Relaxed structures from a DFT study of interstitial W in HfO2 (P21/c)

They can include metastable forms, forms that only their symmetry keeps from distorting, and reference structures, such as a clean host or a free molecule. Many lattices were held, and may come from another functional. Learned potentials proposed many of the starting structures, and made any amorphous part.

A supercell with the defect (48 Hf, 96 O and 1 W atoms, charge +3, net moment 1 μB), relaxed in HSE06:
145
Lattice="-4.2489 10.3633 -5.2169 4.2489 10.3633 5.2169 11.0918 -5.1816 -5.2374" pbc="T T T"
Hf 7.754 5.386 -8.928
O 6.206 6.505 -7.979
O 6.657 9.034 -7.758
O 6.649 3.846 -7.736
O 3.454 6.198 -7.136
O 8.467 0.859 -7.027
O 8.474 6.045 -7.031
O 8.483 11.23 -7.048
Hf 5.112 4.955 -6.774
Hf 5.119 10.202 -6.77
Hf 7.32 2.383 -6.328
Hf 7.313 7.551 -6.333
O 3.826 8.581 -6.28
O 9.046 -1.749 -6.017
O 9.033 3.449 -6.044
O 3.863 3.529 -6.012
Hf 1.994 7.548 -5.996
O -1.203 8.637 -5.982
O 9.018 8.637 -6.042
O 10.894 -3.917 -5.376
O 5.752 1.159 -5.353
O 5.725 6.43 -5.353
O 5.727 11.619 -5.353
O 10.85 11.611 -5.36
O 10.85 1.258 -5.321
O 10.838 6.438 -5.331
O 0.625 11.604 -5.317
O 0.516 6.34 -5.238
O 6.126 9.107 -5.16
O 6.203 3.9 -5.128
O 1.036 9.085 -5
O 8.048 12.071 -4.459
O 8.046 1.771 -4.435
O 2.939 6.851 -4.353
O 8.02 6.922 -4.437
O -2.177 12.086 -4.414
O 2.914 12.085 -4.428
Hf 9.955 -2.399 -4.232
Hf 9.788 2.818 -4.151
Hf 4.604 13.161 -4.155
Hf 9.774 13.154 -4.181
Hf 4.611 2.852 -4.144
Hf 4.677 7.945 -4.133
Hf 9.742 7.976 -4.147
Hf -0.465 13.167 -4.117
Hf -0.544 7.975 -4.043
Hf 6.825 10.601 -3.751
Hf 12.02 0.236 -3.712
Hf 6.839 0.388 -3.687
Hf 6.88 5.387 -3.71
Hf 11.994 5.387 -3.707
Hf 1.75 10.584 -3.661
Hf 11.981 10.559 -3.698
Hf 6.851 15.604 -3.74
Hf 1.71 5.336 -3.618
O 8.611 -0.84 -3.471
O 3.488 9.479 -3.487
O 8.557 9.512 -3.469
O 3.444 4.287 -3.377
O 8.596 4.324 -3.441
O -1.649 9.498 -3.377
O 8.569 14.611 -3.399
O 3.485 14.69 -3.397
W 7.388 -2.409 -2.983
O 10.413 11.705 -2.751
O 10.415 1.325 -2.73
O 5.287 1.405 -2.722
O 0.173 6.511 -2.67
O 5.308 6.539 -2.732
O 10.435 6.522 -2.74
O 0.187 11.702 -2.699
O 5.285 11.72 -2.744
O 5.506 17.054 -2.723
O 0.657 3.835 -2.492
O 10.897 3.846 -2.512
O 5.783 3.891 -2.503
O 0.658 9.031 -2.453
O 5.799 9.03 -2.532
O 0.683 14.215 -2.476
O 5.775 14.259 -2.491
O 5.854 -1.194 -2.361
O 10.857 9.041 -2.417
O 7.583 11.281 -1.881
O 2.513 0.872 -1.827
O 7.644 0.931 -1.84
O 2.482 6.025 -1.774
O 7.636 6.087 -1.846
O 12.749 6.052 -1.826
O 2.507 11.23 -1.812
O 2.538 16.453 -1.83
Hf 9.254 10.232 -1.654
Hf 9.326 4.961 -1.554
Hf 4.182 -0.2 -1.481
Hf -0.909 4.972 -1.509
Hf 4.217 4.971 -1.509
Hf 4.222 10.144 -1.549
Hf -0.895 10.155 -1.494
Hf -0.897 15.325 -1.516
Hf 4.156 15.272 -1.488
Hf 1.372 2.376 -1.105
Hf 6.416 2.407 -1.078
Hf 11.571 2.375 -1.111
Hf 11.566 7.523 -1.132
Hf 1.33 7.562 -1.066
Hf 6.447 7.56 -1.117
Hf 1.298 12.722 -1.071
Hf 6.411 12.755 -1.08
Hf 1.323 17.92 -1.086
O 3.077 3.442 -0.803
O 8.126 3.493 -0.801
O 13.27 3.474 -0.825
O 3.07 8.637 -0.823
O 8.265 8.669 -0.793
O 3.02 13.818 -0.788
O 4.902 6.448 -0.131
O 10.038 6.379 -0.129
O 4.868 11.603 -0.129
O 0.309 3.948 0.086
O 5.351 3.925 0.123
O 10.448 3.863 0.086
O 0.244 9.11 0.129
O 5.396 9.103 0.087
O 5.34 14.245 0.124
O 0.239 19.473 0.101
O 0.224 14.272 0.152
O 10.727 8.837 0.507
O 12.418 6.77 0.778
O 2.082 6.925 0.812
O 7.196 6.867 0.755
O 2.064 12.07 0.798
O 7.202 12.054 0.755
O 2.023 17.262 0.824
Hf 3.806 7.992 1.07
Hf 8.808 7.979 1.064
Hf 3.769 13.142 1.099
Hf 5.989 5.387 1.527
Hf 6.009 10.574 1.502
O 2.631 4.32 1.802
O 2.633 9.495 1.802
O 7.749 9.483 1.837
O 2.602 14.661 1.824
O 4.455 6.515 2.488
O 4.466 11.687 2.479
O 4.944 9.025 2.706
Hf 3.375 10.136 3.672
